Relaxed structures: Fm-3m Co(100) on Fd-3m SrPd2(100)

5 cells of Co(100) on 1 of SrPd2(100), with [031] along [011]; the film is strained by +0.0% and +0.0% in the plane and +0.0% along its normal. The learned potential PET-MAD placed the film on the substrate, for up to three pairs of terminations. DFT then relaxed up to 6 Å on each side of the interface, with the rest of the substrate held and the rest of the film rigid, and the same atoms of each slab alone.

The interface (Co35Pd12Sr6), relaxed in r2SCAN+rVV10:
53
Lattice="5.5391 0 0 0 5.5391 0 0 0 38.4" pbc="T T F"
Sr 5.537 0.005 7.628
Pd 1.424 2.771 8.722
Pd 4.11 2.77 8.726
Sr 2.768 0.003 9.77
Pd 0.001 1.378 10.612
Pd 0.002 4.167 10.609
Sr 2.769 2.772 11.654
Pd 1.384 0.002 12.596
Pd 4.156 0.003 12.597
Sr 0.001 2.769 13.588
Pd 2.792 1.375 14.529
Pd 2.751 4.165 14.53
Sr 0.002 5.535 15.498
Pd 1.396 2.704 16.434
Pd 4.149 2.827 16.433
Sr 2.768 5.528 17.605
Pd 5.362 1.378 18.34
Pd 0.179 4.13 18.356
Co 1.093 0.5 20.312
Co 3.329 1.647 20.313
Co 2.169 3.82 20.309
Co 4.404 4.968 20.315
Co 5.517 2.735 20.421
Co 4.962 1.057 22.044
Co 1.655 2.17 22.032
Co 3.84 3.297 22.034
Co 0.534 4.408 22.044
Co 2.747 5.502 22.021
Co 1.091 0.52 23.785
Co 3.301 1.623 23.784
Co 5.517 2.732 23.777
Co 2.193 3.842 23.784
Co 4.403 4.945 23.785
Co 4.963 1.07 25.527
Co 1.639 2.178 25.527
Co 3.855 3.286 25.527
Co 0.531 4.394 25.527
Co 2.747 5.502 25.527
Co 1.085 0.516 27.277
Co 3.301 1.624 27.277
Co 5.516 2.732 27.277
Co 2.193 3.84 27.277
Co 4.409 4.948 27.277
Co 4.963 1.07 29.028
Co 1.639 2.178 29.028
Co 3.855 3.286 29.028
Co 0.531 4.394 29.028
Co 2.747 5.502 29.028
Co 1.085 0.516 30.778
Co 3.301 1.624 30.778
Co 5.516 2.732 30.778
Co 2.193 3.84 30.778
Co 4.409 4.948 30.778

The strained slab of Fm-3m Co(100) alone (Co35), relaxed in r2SCAN+rVV10:
35
Lattice="5.5391 0 0 0 5.5391 0 0 0 24" pbc="T T F"
Co 1.084 0.513 6.799
Co 3.299 1.621 6.799
Co 5.515 2.729 6.799
Co 2.192 3.837 6.799
Co 4.407 4.945 6.799
Co 4.961 1.067 8.497
Co 1.638 2.175 8.497
Co 3.853 3.283 8.497
Co 0.53 4.391 8.497
Co 2.745 5.498 8.497
Co 1.084 0.513 10.256
Co 3.299 1.621 10.256
Co 5.515 2.729 10.256
Co 2.192 3.837 10.256
Co 4.407 4.945 10.256
Co 4.961 1.067 12
Co 1.638 2.175 12
Co 3.853 3.283 12
Co 0.53 4.391 12
Co 2.745 5.498 12
Co 1.084 0.513 13.751
Co 3.299 1.621 13.751
Co 5.515 2.729 13.751
Co 2.192 3.837 13.751
Co 4.407 4.945 13.751
Co 4.961 1.067 15.501
Co 1.638 2.175 15.501
Co 3.853 3.283 15.501
Co 0.53 4.391 15.501
Co 2.745 5.498 15.501
Co 1.084 0.513 17.252
Co 3.299 1.621 17.252
Co 5.515 2.729 17.252
Co 2.192 3.837 17.252
Co 4.407 4.945 17.252

The interface (Co35Pd12Sr6), relaxed in r2SCAN+rVV10:
53
Lattice="5.5391 0 0 0 5.5391 0 0 0 35.84" pbc="T T F"
Pd 1.396 2.767 6.683
Pd 4.146 2.767 6.687
Sr 2.775 0.001 7.028
Pd 0.003 1.371 8.531
Pd 0.003 4.17 8.529
Sr 2.769 2.772 9.379
Pd 1.405 0.001 10.394
Pd 4.138 0.001 10.395
Sr 0 2.77 11.353
Pd 2.761 1.375 12.341
Pd 2.767 4.166 12.338
Sr 5.527 5.533 13.281
Pd 1.319 2.779 14.205
Pd 4.193 2.767 14.206
Sr 2.753 5.52 15.178
Pd 0.018 1.344 16.341
Pd 5.445 4.108 16.499
Sr 2.75 2.741 16.629
Co 0.184 0.079 18.568
Co 4.665 2.251 18.748
Co 3.557 4.569 18.748
Co 2.327 1.1 18.838
Co 1.202 3.451 18.826
Co 2.941 2.845 20.404
Co 4.055 0.625 20.469
Co 0.698 1.722 20.477
Co 5.139 3.961 20.478
Co 1.819 5.048 20.489
Co 0.158 0.068 22.222
Co 2.379 1.188 22.204
Co 4.579 2.289 22.21
Co 1.272 3.383 22.207
Co 3.477 4.494 22.21
Co 4.035 0.622 23.954
Co 0.711 1.73 23.954
Co 2.927 2.838 23.954
Co 5.142 3.946 23.954
Co 1.819 5.054 23.954
Co 0.157 0.069 25.705
Co 2.373 1.176 25.705
Co 4.588 2.284 25.705
Co 1.265 3.392 25.705
Co 3.481 4.5 25.705
Co 4.035 0.622 27.456
Co 0.711 1.73 27.456
Co 2.927 2.838 27.456
Co 5.142 3.946 27.456
Co 1.819 5.054 27.456
Co 0.157 0.069 29.206
Co 2.373 1.176 29.206
Co 4.588 2.284 29.206
Co 1.265 3.392 29.206
Co 3.481 4.5 29.206

The interface (Co35Pd12Sr6), relaxed in r2SCAN+rVV10:
53
Lattice="5.5391 0 0 0 5.5391 0 0 0 38.4" pbc="T T F"
Pd 1.433 2.768 7.476
Sr 2.761 0 7.859
Pd 5.51 1.389 9.207
Pd 5.514 4.15 9.209
Sr 2.806 2.771 10.101
Pd 1.385 0.001 11.089
Pd 4.124 0.001 11.066
Sr 0.012 2.77 12.05
Pd 2.77 1.385 13.031
Pd 2.77 4.154 13.031
Sr 0.019 5.537 13.987
Pd 4.152 2.763 14.939
Pd 1.398 2.767 14.968
Sr 2.818 5.538 15.903
Pd 5.516 4.135 16.848
Pd 5.529 1.378 16.853
Sr 2.768 2.773 17.928
Pd 1.322 5.512 18.647
Co 5.195 0.512 20.445
Co 0.77 3.778 20.447
Co 3.052 4.914 20.445
Co 1.918 1.574 20.539
Co 4.144 2.692 20.575
Co 3.574 1.014 22.206
Co 0.257 2.133 22.208
Co 2.459 3.266 22.186
Co 4.693 4.368 22.199
Co 1.349 5.449 22.176
Co 1.915 1.584 23.941
Co 4.121 2.695 23.943
Co 0.805 3.8 23.947
Co 3.016 4.905 23.946
Co 5.238 0.476 23.95
Co 3.573 1.03 25.688
Co 0.249 2.138 25.688
Co 2.465 3.246 25.688
Co 4.681 4.354 25.688
Co 1.357 5.462 25.688
Co 5.235 0.476 27.439
Co 1.911 1.584 27.439
Co 4.127 2.692 27.439
Co 0.803 3.8 27.439
Co 3.019 4.908 27.439
Co 3.573 1.03 29.19
Co 0.249 2.138 29.19
Co 2.465 3.246 29.19
Co 4.681 4.354 29.19
Co 1.357 5.462 29.19
Co 5.235 0.476 30.94
Co 1.911 1.584 30.94
Co 4.127 2.692 30.94
Co 0.803 3.8 30.94
Co 3.019 4.908 30.94
